Relaxed surfaces of Ba3Rb2Au18 (R-3m)

Miller indices refer to the conventional cell with roughly a = 5.7 Å, c = 58.2 Å. A slab's termination, or an adsorbate's site, needn't be the most stable one. Unless it was free, the lattice is the bulk crystal's, which may come from another functional.

A (0001) slab (18 Au, 3 Ba and 2 Rb atoms), relaxed in r2SCAN+rVV10:
23
Lattice="5.683 0 0 -2.8415 4.9217 0 0 0 33.9104" pbc="T T F"
Rb 0 0 7.911
Au 2.842 0 10.02
Au -1.421 2.461 10.02
Au 1.421 2.461 10.02
Ba 0 0 12.242
Au 2.842 1.641 12.343
Au 0 3.281 12.344
Au 2.842 0 14.65
Au -1.421 2.461 14.65
Au 1.421 2.461 14.65
Ba 0 0 16.955
Au 2.842 1.641 16.955
Au 0 3.281 16.955
Au 2.842 0 19.261
Au -1.421 2.461 19.261
Au 1.421 2.461 19.261
Au 2.842 1.641 21.567
Au 0 3.281 21.567
Ba 0 0 21.669
Au 2.842 0 23.89
Au -1.421 2.461 23.89
Au 1.421 2.461 23.89
Rb 0 0 26

A (10-11) slab (54 Au, 9 Ba and 6 Rb atoms), relaxed in r2SCAN+rVV10:
69
Lattice="5.683 0 0 -2.8415 19.3858 0 0 0 31.0022" pbc="T T F"
Au 1.333 2.217 8.154
Au 4.351 2.217 8.154
Au 2.842 4.603 8.58
Rb -0.001 8.976 8.818
Au -1.493 12.294 9.02
Au 1.493 12.294 9.019
Au 0 19.295 8.97
Au 0.001 14.681 9.385
Ba 0.001 4.67 10.106
Au 2.842 6.83 10.113
Ba 0 0.002 10.38
Au 2.841 2.367 10.45
Au 0.003 17.104 10.565
Ba 2.842 14.712 10.831
Au 0 12.422 11.326
Rb 2.84 10.277 11.422
Au 2.842 4.712 11.984
Au 2.841 0.109 12.171
Au 1.409 7.105 12.514
Au 4.274 7.104 12.514
Au 0 14.996 12.548
Au 1.417 2.446 12.859
Au 4.266 2.445 12.859
Au -1.427 17.316 13.143
Au 1.429 17.316 13.143
Au -0.002 4.813 13.466
Au -1.422 12.757 13.663
Au 1.423 12.757 13.663
Au 0.001 0.252 13.803
Au 2.843 15.135 14.163
Rb 2.842 9.365 14.775
Au -0.001 7.244 14.936
Ba 2.84 5.031 15.179
Au 0 2.676 15.329
Ba 2.842 0.417 15.501
Au 2.842 17.543 15.673
Ba 0.002 15.188 15.823
Au 2.842 12.975 16.066
Rb 0 10.854 16.227
Au -0.002 5.084 16.839
Au -0.001 0.581 17.199
Au 1.419 7.462 17.339
Au 4.264 7.462 17.339
Au 2.843 15.406 17.536
Au 1.413 2.903 17.859
Au 4.269 2.903 17.859
Au -1.425 17.774 18.143
Au 1.424 17.772 18.143
Au 2.841 5.223 18.455
Au -1.432 13.114 18.488
Au 1.433 13.114 18.488
Au 2.842 0.724 18.832
Au -0.001 15.507 19.018
Rb 0.002 9.941 19.581
Au 2.842 7.797 19.676
Ba -0.001 5.506 20.171
Au 2.838 3.115 20.437
Ba 0 0.831 20.622
Au 0 17.852 20.552
Au 0 13.389 20.889
Ba 2.841 15.549 20.896
Au 2.841 5.538 21.617
Au 2.841 0.923 22.033
Au 1.349 7.925 21.983
Au 4.334 7.925 21.983
Rb 2.843 11.243 22.184
Au -0.001 15.616 22.422
Au -1.509 18.002 22.848
Au 1.509 18.002 22.849

A (11-20) slab (72 Au, 12 Ba and 8 Rb atoms), relaxed in r2SCAN+rVV10:
92
Lattice="9.8433 0 0 3.2811 19.3163 0 0 0 27.2699" pbc="T T F"
Au 7.724 2.324 8.083
Au 5.4 16.992 8.083
Au 2.221 6.923 8.249
Au 10.904 12.394 8.249
Rb 9.398 9.166 8.739
Rb 3.726 10.15 8.739
Ba 0 0 8.977
Ba 9.785 4.664 9.13
Ba 3.339 14.652 9.13
Au 6.453 0.021 9.414
Au 4.869 2.292 9.44
Au 3.287 4.547 9.386
Au 6.43 4.591 9.359
Au 6.694 14.725 9.359
Au 9.837 14.769 9.386
Au 8.256 17.024 9.44
Au 6.671 19.295 9.414
Au 4.838 6.828 9.724
Au 8.287 12.488 9.724
Au 2.289 2.264 10.538
Au 10.835 17.052 10.538
Au 7.306 2.304 10.82
Au 7.323 6.825 10.812
Au 5.802 12.491 10.812
Au 5.819 17.012 10.82
Au 2.379 7.004 10.939
Au 10.746 12.313 10.939
Au 1.606 0.014 12.045
Au 11.519 19.302 12.045
Au 1.568 4.53 12.069
Au 11.556 14.786 12.069
Au 9.821 2.26 12.2
Au 8.227 4.534 12.169
Ba 4.899 4.604 12.248
Au 9.775 6.884 12.181
Rb 4.879 9.067 12.239
Rb 8.246 10.25 12.239
Au 3.349 12.432 12.181
Ba 8.225 14.712 12.248
Au 4.897 14.783 12.169
Au 3.303 17.056 12.2
Ba 4.922 0 12.287
Au 2.464 2.239 13.587
Au 2.426 6.798 13.644
Au 7.348 6.798 13.626
Au 5.777 12.519 13.626
Au 10.698 12.519 13.644
Au 10.66 17.078 13.587
Au 7.386 2.239 13.683
Au 5.738 17.078 13.683
Ba 0 0 14.983
Ba 9.821 4.604 15.022
Rb 9.801 9.067 15.031
Rb 3.324 10.25 15.031
Ba 3.304 14.712 15.022
Au 4.9 2.26 15.07
Au 3.305 4.534 15.101
Au 4.854 6.884 15.089
Au 8.271 12.432 15.089
Au 9.819 14.783 15.101
Au 8.225 17.056 15.07
Au 6.527 0.014 15.225
Au 6.49 4.53 15.201
Au 6.635 14.786 15.201
Au 6.597 19.302 15.225
Au 7.3 7.004 16.331
Au 5.824 12.313 16.331
Au 2.384 2.304 16.45
Au 2.401 6.825 16.458
Au 10.723 12.491 16.458
Au 10.74 17.012 16.45
Au 7.211 2.264 16.732
Au 5.914 17.052 16.732
Au 9.759 6.828 17.546
Au 3.365 12.488 17.546
Au 9.79 2.292 17.83
Au 3.334 17.024 17.83
Au 1.531 0.021 17.855
Au 8.209 4.547 17.884
Au 1.509 4.591 17.911
Au 11.616 14.725 17.911
Au 4.916 14.769 17.884
Au 11.593 19.295 17.855
Ba 4.864 4.664 18.14
Ba 8.261 14.652 18.14
Ba 4.922 0 18.292
Rb 4.477 9.166 18.531
Rb 8.648 10.15 18.531
Au 7.142 6.923 19.021
Au 5.982 12.394 19.021
Au 2.802 2.324 19.187
Au 10.322 16.992 19.187

A (1 1 -2 12) slab (90 Au, 15 Ba and 10 Rb atoms), relaxed in r2SCAN+rVV10 with the first 29 atoms held:
115
Lattice="9.8433 0 0 3.2811 22.4122 0 0 0 28.0292" pbc="T T F"
Rb 6.562 16.889 11.897
Au 3.283 12.531 12.63
Au 8.202 7.102 12.732
Au 3.282 1.696 12.848
Au 11.482 18.68 12.951
Rb 8.203 14.322 13.683
Au 6.562 9.087 13.9
Au 9.843 9.084 13.898
Ba 3.281 9.164 13.946
Au 5.741 11.811 13.852
Au 10.662 11.809 13.856
Au 1.641 3.677 14.014
Au 4.922 3.68 14.015
Ba 8.203 3.679 14.015
Au 5.742 6.382 13.956
Au 10.664 6.381 13.957
Au 0.82 0.975 14.073
Au 5.742 0.976 14.072
Ba 6.562 20.605 14.084
Au 3.281 20.682 14.129
Au 9.843 20.685 14.131
Au 4.102 17.958 14.177
Au 9.024 17.96 14.174
Rb 11.484 15.447 14.346
Au 8.205 11.09 15.079
Au 3.28 5.661 15.181
Au 8.204 0.255 15.297
Au 6.56 17.239 15.4
Rb 3.281 12.881 16.132
Au 3.269 4.594 8.331
Rb 7.87 17.053 8.377
Au 11.481 21.604 8.458
Ba 8.191 6.667 8.842
Au 6.677 11.773 8.838
Au 9.682 11.793 8.841
Ba 3.237 12.116 8.9
Ba 3.266 1.243 9.022
Au 1.562 6.627 8.994
Au 4.975 6.618 8.999
Au 5.778 9.277 9.047
Au 6.522 1.234 9.139
Au 9.843 1.268 9.107
Au 0.812 3.928 9.136
Au 5.723 3.916 9.146
Au 10.59 9.289 9.057
Au 5.659 14.498 9.096
Au 10.589 14.583 9.083
Rb 11.699 18.315 9.058
Au 9.069 20.892 9.414
Au 4.085 20.99 9.426
Au 3.272 8.498 10.213
Au 8.165 13.723 10.242
Au 8.193 3.218 10.279
Au 6.568 20.144 10.542
Rb 3.205 15.737 11.206
Au 1.728 10.498 11.439
Au 4.827 10.501 11.425
Ba 8.194 10.529 11.407
Au 10.612 13.158 11.446
Ba 3.277 5.177 11.509
Au 6.62 5.165 11.526
Au 9.78 5.167 11.522
Au 5.742 7.837 11.495
Au 10.658 7.836 11.497
Au 5.762 13.179 11.489
Au 0.789 2.472 11.613
Au 5.769 2.468 11.62
Ba 11.489 22.134 11.615
Au 4.123 19.386 11.746
Au 9.016 19.356 11.741
Au 4.983 22.185 11.702
Au 8.162 22.18 11.674
Au 4.86 7.584 16.328
Au 5.721 10.383 16.283
Au 10.67 10.413 16.288
Au 0.793 4.89 16.409
Au 5.773 4.885 16.416
Au 1.681 7.589 16.355
Ba 8.198 7.636 16.415
Ba 3.286 2.18 16.521
Au 6.625 2.19 16.507
Au 9.786 2.193 16.503
Au 4.081 16.59 16.54
Au 4.101 21.933 16.534
Au 9.029 21.933 16.533
Au 9.075 16.612 16.583
Ba 11.493 19.24 16.622
Au 5.017 19.268 16.604
Au 8.115 19.271 16.59
Rb 6.638 14.033 16.824
Au 3.275 9.625 17.488
Au 8.213 4.14 17.75
Au 11.522 16.046 17.787
Au 6.571 21.271 17.817
Au 5.758 8.779 18.603
Au 10.618 8.878 18.615
Au 0.839 3.441 18.883
Au 5.75 3.429 18.894
Au 6.563 6.09 18.922
Au 9.884 6.123 18.89
Au 9.098 15.186 18.946
Au 4.184 15.272 18.934
Au 1.587 0.739 19.031
Au 5 0.73 19.035
Ba 3.296 6.115 19.007
Rb 7.987 11.454 18.971
Au 4.065 20.492 18.982
Au 9.097 20.48 18.972
Ba 6.606 17.654 19.129
Ba 8.215 0.69 19.188
Au 3.167 17.997 19.191
Au 10.004 17.977 19.189
Au 8.206 8.166 19.571
Au 3.293 2.763 19.698
Rb 1.973 12.717 19.652

A (10-14) slab (54 Au, 9 Ba and 6 Rb atoms), relaxed in r2SCAN+rVV10 with the first 30 atoms held:
69
Lattice="5.683 0 0 0 20.4005 0 0 0 30.0861" pbc="T T F"
Au 1.423 8.3 12.61
Au 4.26 8.3 12.61
Au 0 10.764 12.64
Ba 2.842 15.651 12.713
Au 0 0.137 12.786
Au 1.423 2.601 12.816
Au 4.26 2.601 12.816
Au 0 13.473 13.452
Ba 2.842 11.208 14.223
Au 2.842 0.661 14.34
Au 0 16.177 14.267
Au 1.42 18.621 14.303
Au 4.263 18.621 14.303
Rb 0 5.36 14.476
Au 0 9.093 14.943
Au 2.842 3.392 15.143
Rb 2.842 7.125 15.61
Au 0 11.824 15.746
Au 1.421 14.265 15.783
Au 4.262 14.265 15.783
Au 2.842 16.708 15.819
Ba 0 1.277 15.863
Au 2.842 19.413 16.634
Au 1.419 9.884 17.27
Au 4.264 9.884 17.27
Au 2.842 12.348 17.301
Au 2.842 1.72 17.446
Ba 0 17.234 17.373
Au 1.419 4.184 17.476
Au 4.264 4.184 17.476
Au 2.842 9.414 7.998
Ba 0 14.067 8.056
Au 1.348 6.986 8.153
Au 4.335 6.986 8.153
Au 2.842 12.002 8.68
Rb 2.842 3.621 8.865
Au 2.842 14.66 9.433
Ba 0 9.671 9.477
Au 0 19.5 9.6
Au 1.463 17.055 9.682
Au 4.22 17.055 9.682
Au 2.842 7.541 10.383
Au 0 1.695 10.492
Rb 0 5.441 10.96
Au 2.842 10.308 11.136
Au 1.409 12.698 11.071
Au 4.274 12.698 11.071
Ba 2.842 20.042 11.052
Au 0 15.125 11.159
Au 0 17.823 11.975
Au 2.842 15.1 18.097
Au 0 2.19 18.904
Au 1.41 20.173 18.937
Au 4.273 20.173 18.937
Ba 0 12.862 19.027
Rb 2.842 7.009 19.125
Au 2.842 17.819 19.105
Au 2.842 10.774 19.586
Au 0 4.941 19.685
Au 1.351 15.81 20.337
Au 4.332 15.81 20.337
Au 2.842 13.386 20.428
Au 0 18.241 20.49
Ba 2.842 2.565 20.74
Au 0 0.542 21.265
Rb 0 8.851 21.266
Au 1.502 5.456 21.902
Au 4.181 5.456 21.902
Au 0 3.081 22.082

A (02-21) slab (90 Au, 15 Ba and 10 Rb atoms), relaxed in r2SCAN+rVV10:
115
Lattice="5.683 0 0 -2.8415 38.6674 0 0 0 27.7638" pbc="T T F"
Au 0 34.014 8.097
Rb 2.842 10.029 8.201
Rb 2.842 28.511 8.281
Au 0 38.609 8.263
Au 2.842 4.524 8.462
Ba 2.842 14.587 8.634
Au 0 12.406 8.683
Au 0 16.987 8.662
Ba 2.842 19.279 8.737
Au -1.378 36.302 8.812
Au 1.378 36.302 8.812
Au 0 21.561 8.885
Au -1.358 31.718 8.944
Au 1.358 31.718 8.944
Au 1.461 2.195 9
Au 4.222 2.195 9
Ba 2.842 23.978 9.108
Au 2.842 34.023 9.24
Au 0 26.167 9.314
Au 2.842 38.56 9.398
Au 1.48 6.753 9.457
Au 4.203 6.753 9.457
Au 0 4.428 9.654
Au 0 14.632 10.372
Au 0 19.187 10.522
Au 0 23.742 10.795
Rb 0 29.303 11.048
Au 1.416 12.27 11.141
Au 4.267 12.27 11.141
Au 1.436 16.884 11.175
Au 4.247 16.884 11.175
Au 2.842 31.513 11.241
Ba 0 33.842 11.189
Au 2.842 36.194 11.252
Ba 0 38.465 11.339
Au 0 2.065 11.439
Au -1.433 21.417 11.396
Au 1.433 21.417 11.396
Ba 2.842 4.422 11.56
Au 0 6.69 11.771
Rb 2.842 8.862 11.8
Au -1.424 25.977 11.788
Au 1.424 25.977 11.788
Au 2.842 14.6 12
Au 2.842 19.11 12.148
Au 2.842 23.59 12.458
Au 2.842 33.851 12.896
Au 2.842 38.39 13.057
Au 0 4.253 13.264
Rb 0 10.062 13.48
Au 2.842 12.243 13.558
Au -1.42 31.493 13.61
Au 1.42 31.493 13.61
Ba 0 14.424 13.663
Au 2.842 16.816 13.769
Au -1.422 36.095 13.788
Au 1.422 36.095 13.788
Ba 0 19.02 13.882
Au 1.422 1.946 13.976
Au 4.261 1.946 13.976
Au 2.842 21.225 13.995
Ba 0 23.617 14.1
Au 1.42 6.548 14.153
Au 4.263 6.548 14.153
Au 2.842 25.798 14.206
Rb 0 27.978 14.283
Au 0 33.788 14.499
Au 0 38.318 14.706
Au 2.842 4.19 14.868
Au 2.842 14.451 15.305
Au 2.842 18.931 15.616
Au 2.842 23.441 15.764
Au 1.424 12.064 15.976
Au 4.259 12.064 15.976
Rb 2.842 29.179 15.964
Au 0 31.351 15.993
Ba 2.842 33.619 16.204
Au 0 35.976 16.325
Au 1.433 16.624 16.367
Au 4.25 16.624 16.367
Ba 2.842 38.243 16.425
Au 2.842 1.847 16.512
Au 2.842 6.528 16.523
Ba 0 4.199 16.574
Au -1.436 21.157 16.588
Au 1.436 21.157 16.588
Au -1.416 25.771 16.623
Au 1.416 25.771 16.623
Rb 0 8.738 16.716
Au 0 14.299 16.969
Au 0 18.854 17.242
Au 0 23.409 17.392
Au 0 33.613 18.11
Au -1.48 31.288 18.307
Au 1.48 31.288 18.307
Au 0 11.874 18.45
Au 0 38.148 18.365
Au 2.842 4.018 18.524
Ba 2.842 14.063 18.656
Au 1.358 6.323 18.82
Au 4.325 6.323 18.82
Au -1.461 35.846 18.764
Au 1.461 35.846 18.764
Au 0 16.48 18.879
Au 1.378 1.739 18.951
Au 4.305 1.739 18.951
Ba 2.842 18.762 19.026
Au 0 21.054 19.102
Ba 2.842 23.454 19.13
Au 0 25.635 19.081
Au 2.842 33.517 19.302
Rb 2.842 9.53 19.483
Au 2.842 38.099 19.501
Rb 2.842 28.012 19.563
Au 0 4.026 19.667

A (11-29) slab (72 Au, 12 Ba and 8 Rb atoms), relaxed in r2SCAN+rVV10 with the first 32 atoms held:
92
Lattice="9.8433 0 0 -1.6406 21.1137 0 0 0 25.9078" pbc="T T F"
Au 5.742 20.35 11.284
Au 0.821 20.35 11.282
Au 3.279 10.187 11.457
Au 0 17.673 11.655
Ba 3.281 17.672 11.654
Au 6.562 17.67 11.653
Au 4.924 4.043 11.851
Au 0.82 14.994 12.024
Au 5.742 14.993 12.026
Ba 8.203 12.231 12.359
Au 1.641 12.316 12.397
Au 4.922 12.313 12.395
Au 8.202 19.776 12.583
Rb 0 5.944 12.69
Au 0.821 9.615 12.755
Au 5.743 9.613 12.759
Au 7.381 3.47 13.149
Au 2.46 3.468 13.153
Rb 3.281 7.139 13.218
Au 3.282 14.42 13.325
Au 1.641 0.766 13.511
Au 8.203 0.77 13.513
Ba 4.922 0.852 13.549
Au 0.821 19.203 13.883
Au 5.742 19.203 13.882
Au 8.201 9.04 14.057
Au 1.641 16.523 14.253
Au 4.922 16.526 14.254
Ba 8.203 16.525 14.254
Au 0.002 2.895 14.451
Au 0.82 13.846 14.625
Au 5.742 13.847 14.624
Rb 0.143 7.927 7.477
Au 2.343 5.29 7.942
Au 1.335 2.657 8.029
Au 7.304 5.599 8.143
Au 8.274 2.821 8.198
Ba 4.854 3.163 8.222
Au 3.286 16.718 8.539
Au 2.403 0.334 8.698
Au 7.416 0.347 8.674
Ba 8.203 18.845 8.837
Au 1.592 18.812 8.961
Au 4.975 18.821 8.959
Rb 4.456 7.64 9.176
Au 8.219 11.29 9.238
Au -0.022 4.857 9.366
Au 0.832 16.141 9.415
Au 5.743 16.149 9.411
Ba 3.295 13.47 9.627
Au -0.01 13.475 9.723
Au 6.614 13.495 9.697
Au 3.273 20.841 9.956
Au 0.831 10.785 10.214
Au 5.749 10.854 10.229
Au 7.38 4.502 10.622
Au 2.446 4.57 10.613
Au 8.209 15.622 10.635
Rb 7.971 8.117 10.658
Ba 0.005 1.889 10.878
Au 3.356 1.886 10.908
Au 6.471 1.862 10.895
Au -0.075 11.197 15
Ba 3.276 11.194 15.03
Au 6.654 11.221 15.013
Rb 5.154 4.966 15.25
Au 0.835 8.513 15.295
Au 5.744 8.581 15.286
Au 3.275 18.575 15.273
Au 7.375 2.228 15.679
Au 2.45 2.298 15.693
Au 8.21 13.356 15.952
Au 1.65 20.721 16.184
Au 4.87 20.702 16.21
Ba 8.189 20.726 16.281
Au 3.303 8.226 16.542
Au 5.74 18.048 16.496
Au 0.808 18.056 16.493
Au 4.906 1.793 16.669
Rb 8.669 5.443 16.732
Au 0.048 15.385 16.946
Au 6.509 15.376 16.948
Ba 3.281 15.351 17.071
Au 0.878 12.748 17.209
Au 5.708 12.736 17.234
Au 8.197 17.478 17.368
Ba 8.27 9.92 17.686
Au 4.851 10.262 17.71
Au 5.82 7.484 17.764
Au 1.946 10.426 17.878
Au 0.939 7.793 17.966
Rb 3.139 5.156 18.431

A (02-27) slab (90 Au, 15 Ba and 10 Rb atoms), relaxed in r2SCAN+rVV10:
115
Lattice="5.683 0 0 2.8415 40.3033 0 0 0 27.3785" pbc="T T F"
Ba 5.683 4.696 8.029
Rb 5.682 9.251 8.147
Au 2.841 17.4 8.27
Au 5.683 39.748 8.294
Au 2.843 34.958 8.402
Au 4.323 37.336 8.359
Au 7.044 37.336 8.359
Rb 5.682 30.207 8.473
Au 2.844 6.631 8.607
Ba 5.684 19.299 8.695
Au 2.841 24.268 8.796
Au 4.332 26.651 8.947
Au 7.033 26.651 8.947
Au 2.842 14.691 9.112
Au 2.842 3.916 9.413
Au 2.842 39.482 9.378
Au 1.441 1.539 9.451
Au 4.242 1.54 9.451
Au 1.492 12.244 9.485
Au 4.191 12.245 9.485
Au 2.841 32.486 9.452
Au 2.842 21.721 9.551
Ba 5.684 34.527 9.853
Ba 5.683 23.907 10.271
Au 5.683 14.359 10.393
Au 2.842 19.123 10.415
Au 1.459 16.661 10.673
Au 4.224 16.661 10.674
Au 2.842 36.787 10.67
Au 5.682 3.392 11.013
Au 1.415 5.879 10.963
Au 4.268 5.881 10.964
Rb 2.842 9.315 10.96
Au 2.841 26.053 11.192
Ba 5.682 38.88 11.246
Au 5.683 11.439 11.642
Rb 5.684 28.097 11.699
Au 4.276 31.584 11.696
Au 7.091 31.582 11.695
Au 2.843 34.058 11.753
Au 5.684 0.727 11.871
Au 4.275 20.965 11.975
Au 7.091 20.964 11.975
Au 5.683 18.575 12.062
Au 2.841 23.328 12.052
Ba 2.841 13.656 12.194
Ba 2.841 2.997 12.561
Au 2.84 38.437 12.887
Au 5.683 15.859 12.973
Au 5.683 33.638 13.114
Au 4.263 36.038 13.072
Au 7.104 36.036 13.071
Au 5.682 5.092 13.288
Au 5.683 22.896 13.454
Au 4.259 25.335 13.466
Au 7.107 25.335 13.466
Rb 2.844 28.937 13.534
Ba 2.842 18.048 13.689
Rb 2.839 7.159 13.844
Au 1.424 10.761 13.913
Au 4.259 10.761 13.913
Au 5.683 13.2 13.924
Au 5.684 31.004 14.091
Au 1.42 0.059 14.306
Au 4.262 0.06 14.307
Au 5.683 2.458 14.264
Au 5.683 20.237 14.406
Au 5.685 37.963 14.492
Ba 2.842 33.099 14.817
Ba 2.842 22.44 15.184
Au 2.842 12.768 15.327
Au 5.683 17.521 15.316
Au 1.408 15.132 15.403
Au 4.275 15.132 15.404
Au 5.682 35.369 15.507
Au 2.84 2.038 15.625
Au 1.408 4.512 15.683
Au 4.275 4.514 15.684
Rb 5.682 7.999 15.679
Au 5.683 24.658 15.736
Ba 2.842 37.52 16.133
Au 2.842 10.044 16.187
Rb 2.841 26.782 16.418
Au 4.268 30.217 16.416
Au 7.098 30.215 16.414
Au 5.684 32.704 16.366
Au 1.459 19.435 16.705
Au 4.224 19.435 16.705
Au 5.682 39.612 16.708
Au 2.841 16.973 16.963
Au 5.683 21.738 16.985
Ba 5.684 12.189 17.107
Ba 5.682 1.569 17.526
Au 2.841 14.375 17.828
Au 2.842 3.61 17.926
Au 4.191 23.852 17.894
Au 7.175 23.851 17.894
Au 4.242 34.557 17.927
Au 7.125 34.557 17.927
Au 2.841 32.18 17.965
Au 5.683 36.917 18.001
Au 2.841 21.406 18.267
Au 1.351 9.445 18.432
Au 4.333 9.445 18.432
Au 2.842 11.828 18.582
Ba 5.682 16.797 18.683
Au 2.839 29.466 18.772
Rb 5.684 5.89 18.906
Au 2.84 1.139 18.976
Au 4.201 39.064 19.02
Au 7.164 39.063 19.019
Au 2.842 18.697 19.108
Au 2.841 36.651 19.084
Rb 5.684 26.845 19.232
Ba 5.683 31.4 19.35

A (01-12) slab (54 Au, 9 Ba and 6 Rb atoms), relaxed in r2SCAN+rVV10:
69
Lattice="5.683 0 0 0 19.593 0 0 0 30.3809" pbc="T T F"
Au 0 14.388 8.149
Au 1.518 1.783 8.43
Au 4.165 1.783 8.43
Rb 2.842 9.68 8.372
Au 0 19.001 8.708
Au 0 3.996 9.294
Au 1.502 6.334 9.317
Au 4.181 6.334 9.317
Au 0 11.904 9.286
Ba 2.842 14.058 9.46
Au 0 16.539 9.801
Ba 2.842 18.753 10.12
Au 0 1.508 10.723
Ba 2.842 3.751 10.925
Au 0 13.995 11.224
Au 0 5.937 11.598
Au 1.429 11.534 11.647
Au 4.254 11.534 11.647
Rb 2.842 8.089 11.891
Au 0 18.496 11.892
Au 1.437 16.135 12.29
Au 4.246 16.135 12.29
Au 0 3.394 12.775
Au 2.842 13.738 12.754
Au 1.422 0.993 13.119
Au 4.261 0.993 13.119
Au 2.842 18.215 13.517
Rb 0 9.076 13.686
Au 1.419 5.541 13.973
Au 4.264 5.541 13.973
Au 2.842 11.191 14.05
Au 2.842 3.114 14.278
Ba 0 13.388 14.402
Au 2.842 15.708 14.803
Ba 0 17.945 15.19
Au 2.842 0.589 15.577
Ba 0 2.908 15.979
Au 2.842 13.182 16.103
Au 2.842 5.105 16.331
Au 1.419 10.755 16.408
Au 4.264 10.755 16.408
Rb 0 7.22 16.695
Au 2.842 17.674 16.864
Au 1.422 15.303 17.262
Au 4.261 15.303 17.262
Au 2.842 2.558 17.627
Au 0 12.902 17.606
Au 1.437 0.161 18.09
Au 4.246 0.161 18.09
Rb 2.842 8.207 18.49
Au 0 17.393 18.489
Au 1.429 4.762 18.734
Au 4.254 4.762 18.734
Au 0 10.359 18.783
Au 0 2.301 19.157
Ba 2.842 12.545 19.456
Au 0 14.788 19.658
Ba 2.842 17.136 20.261
Au 0 19.35 20.58
Ba 2.842 2.238 20.921
Au 0 4.392 21.095
Au 1.502 9.962 21.064
Au 4.181 9.962 21.064
Au 0 12.3 21.087
Au 0 16.888 21.673
Rb 2.842 6.616 22.009
Au 1.518 14.513 21.951
Au 4.165 14.513 21.951
Au 0 1.908 22.231

A (11-23) slab (72 Au, 12 Ba and 8 Rb atoms), relaxed in r2SCAN+rVV10 with the first 38 atoms held:
92
Lattice="9.8433 0 0 -1.6406 19.5242 0 0 0 28.4906" pbc="T T F"
Au 2.46 4.992 12.107
Au 7.381 4.992 12.103
Au 8.204 15.181 12.168
Au 0 17.458 12.503
Ba 3.281 17.456 12.502
Au 6.562 17.455 12.502
Au -0.001 0.208 12.837
Au 0.821 10.396 12.902
Au 5.743 10.397 12.898
Au 1.641 2.483 13.172
Au 8.203 2.487 13.172
Ba 4.922 2.575 13.185
Au 0.002 4.785 13.511
Au 0.82 14.974 13.573
Au 5.742 14.974 13.574
Rb 4.922 6.842 13.813
Rb 8.203 8.134 14.003
Au 2.461 0.001 14.244
Au 7.383 0.001 14.242
Au 3.279 10.19 14.306
Ba 8.203 12.4 14.631
Au 1.641 12.492 14.644
Au 4.922 12.488 14.644
Au 2.46 4.579 14.914
Au 7.381 4.578 14.918
Au 3.282 14.767 14.979
Au 1.641 17.041 15.313
Au 4.922 17.044 15.314
Ba 8.203 17.043 15.314
Au 3.28 19.319 15.648
Au 0.821 9.983 15.709
Au 5.743 9.983 15.713
Au 3.281 2.073 15.984
Au 6.562 2.069 15.983
Ba 0 2.162 15.997
Au 4.924 4.372 16.322
Au 0.82 14.56 16.385
Au 5.742 14.56 16.384
Au 0.375 15.75 8.117
Au 7.747 0.819 8.754
Ba 8.214 13.259 8.882
Au 1.686 13.376 9.023
Au 3.296 11.172 9.075
Au 4.908 13.394 9.141
Au 3.314 15.619 9.437
Au 1.978 5.311 9.477
Ba 8.199 17.929 9.459
Au 1.729 17.88 9.718
Au 4.816 17.907 9.692
Rb 8.812 7.501 9.917
Au 4.884 0.623 10.122
Ba -0.025 2.936 10.228
Au 0.826 10.925 10.154
Au 5.746 10.91 10.169
Au 3.326 2.864 10.323
Au 6.505 2.893 10.338
Au 5.906 15.514 10.568
Rb 3.237 8.298 10.798
Au 0.867 15.41 10.801
Au 4.927 5.046 10.951
Au 2.318 0.437 11.255
Au 7.352 0.419 11.458
Au 8.198 10.652 11.484
Ba 3.269 12.843 11.847
Au -0.055 12.941 11.837
Au 6.582 12.979 11.825
Rb 0.094 6.54 16.565
Au 8.178 9.858 16.954
Au 0.788 19.138 17.034
Au 5.591 19.048 17.227
Rb 3.524 7.578 17.397
Au -0.083 12.152 17.463
Au 6.674 12.198 17.554
Au 2.478 4.104 17.72
Au 7.302 4.153 17.74
Ba 3.249 11.917 17.666
Au 8.227 14.437 17.723
Au 6.619 16.64 18.11
Au -0.077 16.658 18.073
Ba 3.235 16.598 18.328
Au 0.74 9.535 18.418
Au 8.169 18.917 18.371
Au 5.727 9.804 18.495
Au 8.256 1.641 18.708
Au -0.048 3.94 18.736
Ba 4.932 1.597 18.869
Au 1.548 1.665 18.892
Au 4.903 4.857 19.101
Au 5.215 14.187 19.071
Rb 7.616 7.239 19.537
Au 1.14 18.772 19.746
Rb 2.175 4.484 21.181
